Relaxed structures: P21/m V2O5(001) on I-42d ZnSnSb2(101)

4 cells of V2O5(001) on 2 of ZnSnSb2(101), with [100] along [010]; the film is strained by +0.6% and −0.7% in the plane and +0.6% along its normal. The learned potential PET-MAD placed the film on the substrate, for up to three pairs of terminations. DFT then relaxed up to 6 Å on each side of the interface, with the rest of the substrate held and the rest of the film rigid, and the same atoms of each slab alone.

The interface (120 O, 32 Sb, 16 Sn, 48 V and 16 Zn atoms), relaxed in r2SCAN+rVV10:
232
Lattice="6.2872 0 0 0 14.0958 0 0 0 57.6" pbc="T T F"
Sb 2.223 11.425 6.955
Sb 1.615 2.175 7.835
Sb 4.32 9.411 7.967
Zn 2.807 13.868 7.962
Zn 5.15 6.593 8.249
Sn 3.348 4.479 8.7
Sn 0.136 11.216 8.887
Sb 1.272 6.342 9.55
Sb 4.813 13.465 9.587
Sn 0.147 1.604 10.199
Sn 3.009 8.496 10.33
Sb 4.675 3.656 11.106
Sb 1.589 10.729 11.241
Zn 3.227 12.785 11.628
Zn 6.246 5.642 11.714
Sb 1.74 0.748 12.384
Sb 4.884 7.795 12.384
Zn 3.144 2.86 13.088
Zn 0 9.908 13.088
Sb 1.572 4.897 13.64
Sb 4.715 11.945 13.64
Sn 0 0.037 14.494
Sn 3.144 7.085 14.494
Sb 4.547 2.15 15.198
Sb 1.404 9.197 15.198
Sn 0 4.262 15.901
Sn 3.144 11.31 15.901
Sb 4.715 6.45 16.755
Sb 1.572 13.498 16.755
Zn 3.144 1.439 17.308
Zn 0 8.487 17.308
Sb 1.74 3.552 18.011
Sb 4.884 10.6 18.011
Zn 3.144 5.664 18.715
Zn 0 12.712 18.715
Sb 4.715 0.654 19.267
Sb 1.572 7.702 19.267
Sn 0 2.841 20.122
Sn 3.144 9.889 20.122
Sb 4.547 4.954 20.825
Sb 1.404 12.002 20.825
Sn 3.144 0.019 21.528
Sn 0 7.067 21.528
Sb 1.572 2.206 22.382
Sb 4.715 9.254 22.382
Zn 3.144 4.244 22.935
Zn 0 11.291 22.935
Sb 1.677 6.346 23.693
Sb 4.904 13.381 23.654
Zn 3.088 8.497 24.302
Zn 0.059 1.376 24.366
Sb 4.643 3.349 24.841
Sb 1.571 10.54 24.895
Sn 6.036 5.619 25.687
Sn 3.399 12.487 25.908
Sb 1.682 0.637 26.336
Sb 4.388 7.859 26.482
Sn 0.231 9.602 27.246
Sn 3.171 2.889 27.274
Sb 0.983 4.618 28.031
Zn 2.363 8.275 28.283
Sb 4.871 11.737 28.289
Zn 0.389 13.634 28.347
Sb 5.735 2.287 28.783
O 2.043 13.411 29.515
O 2.262 2.535 29.582
O 2.275 6.791 29.575
O 2.346 9.761 29.628
O 6.222 2.804 30.773
O 0.002 6.44 30.918
O 0.009 9.909 30.939
O 6.258 13.418 30.965
V 1.917 2.826 31.139
V 1.847 6.429 31.124
V 1.831 13.414 31.137
V 1.823 9.907 31.174
O 1.859 4.635 31.419
O 1.831 1.062 31.725
O 1.842 11.66 31.711
O 3.733 13.41 31.74
O 3.751 2.871 31.794
O 3.751 6.38 31.794
O 1.846 8.181 31.784
O 3.765 9.92 31.841
V 5.287 6.393 32.349
V 5.274 2.855 32.398
V 5.287 9.904 32.399
V 5.241 13.417 32.385
O 5.64 4.619 32.745
O 5.568 1.098 32.766
O 5.607 8.141 32.823
O 5.6 11.666 32.834
O 1.12 2.88 33.14
O 1.188 6.357 33.214
O 1.152 9.917 33.309
O 1.147 13.434 33.288
V 1.435 1.095 33.763
V 1.381 4.622 33.788
V 1.454 8.148 33.801
V 1.436 11.676 33.825
O 2.974 1.138 34.315
O 2.953 4.592 34.3
O 2.996 8.138 34.343
O 2.99 11.678 34.343
O 4.871 2.865 34.393
O 4.872 6.352 34.428
O 4.868 13.44 34.432
O 4.893 9.893 34.458
V 4.763 4.609 35.044
V 4.826 1.081 35.055
O 0.424 1.154 35.127
O 0.431 4.603 35.149
V 4.844 8.118 35.061
V 4.836 11.647 35.061
O 0.444 8.102 35.165
O 0.443 11.694 35.195
O 4.494 1.041 36.579
O 2.173 2.961 36.577
O 4.494 4.565 36.579
O 2.173 6.485 36.577
O 4.494 8.089 36.579
O 2.173 10.009 36.577
O 4.494 11.613 36.579
O 2.173 13.533 36.577
O 6.264 2.872 37.978
O 6.264 6.396 37.978
O 6.264 9.92 37.978
O 6.264 13.444 37.978
V 1.818 2.902 38.111
V 1.818 6.426 38.111
V 1.818 9.95 38.111
V 1.818 13.474 38.111
O 1.851 1.109 38.733
O 1.851 4.633 38.733
O 1.851 8.157 38.733
O 1.851 11.681 38.733
O 3.742 2.797 38.807
O 3.742 6.321 38.807
O 3.742 9.845 38.807
O 3.742 13.369 38.807
V 5.255 2.897 39.39
V 5.255 6.421 39.39
V 5.255 9.945 39.39
V 5.255 13.469 39.39
O 5.559 1.127 39.871
O 5.559 4.651 39.871
O 5.559 8.175 39.871
O 5.559 11.699 39.871
O 1.136 2.873 40.316
O 1.136 6.397 40.316
O 1.136 9.921 40.316
O 1.136 13.445 40.316
V 1.444 1.102 40.799
V 1.444 4.626 40.799
V 1.444 8.15 40.799
V 1.444 11.674 40.799
O 2.954 1.206 41.384
O 2.954 4.73 41.384
O 2.954 8.254 41.384
O 2.954 11.778 41.384
O 4.846 2.893 41.459
O 4.846 6.416 41.459
O 4.846 9.94 41.459
O 4.846 13.464 41.459
V 4.886 1.1 42.082
V 4.886 4.624 42.082
V 4.886 8.148 42.082
V 4.886 11.672 42.082
O 0.438 1.127 42.214
O 0.438 4.651 42.214
O 0.438 8.175 42.214
O 0.438 11.699 42.214
O 4.531 1.041 43.616
O 2.211 2.961 43.614
O 4.531 4.565 43.616
O 2.211 6.485 43.614
O 4.531 8.089 43.616
O 2.211 10.009 43.614
O 4.531 11.613 43.616
O 2.211 13.533 43.614
O 0.014 2.872 45.015
O 0.014 6.396 45.015
O 0.014 9.92 45.015
O 0.014 13.444 45.015
V 1.845 2.919 45.135
V 1.845 6.443 45.135
V 1.845 9.967 45.135
V 1.845 13.491 45.135
O 1.891 1.129 45.752
O 1.891 4.653 45.752
O 1.891 8.177 45.752
O 1.891 11.701 45.752
O 3.771 2.871 45.881
O 3.771 6.395 45.881
O 3.771 9.919 45.881
O 3.771 13.443 45.881
V 5.296 2.873 46.427
V 5.296 6.397 46.427
V 5.296 9.921 46.427
V 5.296 13.445 46.427
O 5.615 1.115 46.888
O 5.615 4.639 46.888
O 5.615 8.163 46.888
O 5.615 11.687 46.888
O 1.197 2.884 47.376
O 1.197 6.408 47.376
O 1.197 9.932 47.376
O 1.197 13.456 47.376
V 1.506 1.124 47.851
V 1.506 4.648 47.851
V 1.506 8.172 47.851
V 1.506 11.696 47.851
O 3.026 1.121 48.411
O 3.026 4.645 48.411
O 3.026 8.169 48.411
O 3.026 11.693 48.411
O 4.915 2.882 48.507
O 4.915 6.406 48.507
O 4.915 9.93 48.507
O 4.915 13.454 48.507
V 4.955 1.122 49.134
V 4.955 4.646 49.134
V 4.955 8.17 49.134
V 4.955 11.694 49.134
O 0.514 1.122 49.263
O 0.514 4.646 49.263
O 0.514 8.17 49.263
O 0.514 11.694 49.263
O 4.563 1.123 50.639
O 4.563 4.647 50.639
O 4.563 8.171 50.639
O 4.563 11.694 50.639

The strained slab of P21/m V2O5(001) alone (120 O and 48 V atoms), relaxed in r2SCAN+rVV10:
168
Lattice="6.2872 0 0 0 14.0958 0 0 0 34.56" pbc="T T F"
O 2.188 2.849 6.75
O 2.188 6.373 6.75
O 2.188 9.897 6.75
O 2.188 13.421 6.75
O 6.213 2.841 8.118
O 6.213 6.365 8.118
O 6.213 9.889 8.118
O 6.213 13.413 8.118
V 1.781 2.848 8.253
V 1.782 6.372 8.253
V 1.781 9.896 8.253
V 1.782 13.419 8.253
O 1.81 1.083 8.87
O 1.81 4.607 8.87
O 1.81 8.131 8.87
O 1.81 11.655 8.87
O 3.699 2.842 8.984
O 3.699 6.366 8.984
O 3.699 9.89 8.984
O 3.699 13.414 8.984
V 5.23 2.84 9.534
V 5.23 6.364 9.534
V 5.23 9.888 9.534
V 5.23 13.412 9.534
O 5.541 1.078 10.016
O 5.541 4.602 10.016
O 5.541 8.126 10.016
O 5.541 11.649 10.016
O 1.101 2.847 10.477
O 1.101 6.37 10.477
O 1.101 9.895 10.477
O 1.101 13.418 10.477
V 1.423 1.086 10.958
V 1.423 4.61 10.958
V 1.423 8.134 10.957
V 1.423 11.658 10.958
O 2.955 1.086 11.502
O 2.954 4.61 11.502
O 2.954 8.134 11.502
O 2.954 11.658 11.502
O 4.835 2.833 11.627
O 4.835 6.356 11.627
O 4.835 9.88 11.627
O 4.835 13.404 11.627
V 4.868 1.051 12.242
V 4.868 4.575 12.242
V 4.868 8.099 12.242
V 4.868 11.623 12.242
O 0.428 1.087 12.368
O 0.428 4.611 12.368
O 0.428 8.135 12.368
O 0.428 11.659 12.368
O 4.505 1.012 13.761
O 2.185 2.932 13.759
O 4.505 4.535 13.761
O 2.185 6.456 13.759
O 4.505 8.059 13.761
O 2.185 9.98 13.759
O 4.505 11.583 13.761
O 2.185 13.504 13.759
O 6.276 2.843 15.161
O 6.276 6.367 15.161
O 6.276 9.891 15.161
O 6.276 13.415 15.161
V 1.83 2.873 15.293
V 1.83 6.397 15.293
V 1.83 9.921 15.293
V 1.83 13.445 15.293
O 1.862 1.08 15.916
O 1.862 4.604 15.916
O 1.862 8.128 15.916
O 1.862 11.652 15.916
O 3.753 2.768 15.99
O 3.753 6.292 15.99
O 3.753 9.816 15.99
O 3.753 13.34 15.99
V 5.267 2.868 16.573
V 5.267 6.392 16.573
V 5.267 9.916 16.573
V 5.267 13.44 16.573
O 5.57 1.098 17.054
O 5.57 4.622 17.054
O 5.57 8.145 17.054
O 5.57 11.669 17.054
O 1.148 2.844 17.499
O 1.148 6.368 17.499
O 1.148 9.892 17.499
O 1.148 13.416 17.499
V 1.456 1.073 17.982
V 1.456 4.597 17.982
V 1.456 8.121 17.982
V 1.456 11.645 17.982
O 2.966 1.177 18.567
O 4.858 2.863 18.642
O 2.966 4.701 18.567
O 4.858 6.387 18.642
O 2.966 8.225 18.567
O 4.858 9.911 18.642
O 2.966 11.749 18.567
O 4.858 13.435 18.642
V 4.898 1.071 19.264
V 4.898 4.595 19.264
V 4.898 8.118 19.264
V 4.898 11.642 19.264
O 0.45 1.098 19.397
O 0.45 4.622 19.397
O 0.45 8.146 19.397
O 0.45 11.67 19.397
O 4.543 1.012 20.798
O 2.223 2.932 20.796
O 4.543 4.535 20.798
O 2.223 6.456 20.796
O 4.543 8.059 20.798
O 2.223 9.98 20.796
O 4.543 11.583 20.798
O 2.223 13.504 20.796
O 0.026 2.843 22.198
O 0.026 6.367 22.198
O 0.026 9.891 22.198
O 0.026 13.415 22.198
V 1.857 2.889 22.317
V 1.857 6.413 22.317
V 1.857 9.937 22.317
V 1.857 13.461 22.317
O 1.903 1.1 22.935
O 1.903 4.624 22.935
O 1.903 8.148 22.935
O 1.903 11.672 22.935
O 3.783 2.842 23.064
O 3.783 6.366 23.064
O 3.783 9.89 23.064
O 3.783 13.414 23.064
V 5.308 2.844 23.61
V 5.308 6.368 23.61
V 5.308 9.892 23.61
V 5.308 13.416 23.61
O 5.627 1.086 24.071
O 5.627 4.61 24.071
O 5.627 8.134 24.071
O 5.627 11.658 24.071
O 1.209 2.855 24.559
O 1.209 6.378 24.559
O 1.209 9.902 24.559
O 1.209 13.426 24.559
V 1.517 1.095 25.033
V 1.517 4.619 25.033
V 1.517 8.142 25.033
V 1.517 11.666 25.033
O 3.038 1.092 25.594
O 3.038 4.616 25.594
O 3.038 8.14 25.594
O 3.038 11.664 25.594
O 4.926 2.853 25.69
O 4.926 6.377 25.69
O 4.926 9.901 25.69
O 4.926 13.425 25.69
V 4.967 1.093 26.317
V 4.967 4.617 26.317
V 4.967 8.141 26.317
V 4.967 11.665 26.317
O 0.526 1.093 26.446
O 0.526 4.617 26.446
O 0.526 8.141 26.446
O 0.526 11.665 26.446
O 4.575 1.093 27.822
O 4.575 4.617 27.822
O 4.575 8.141 27.822
O 4.575 11.665 27.822
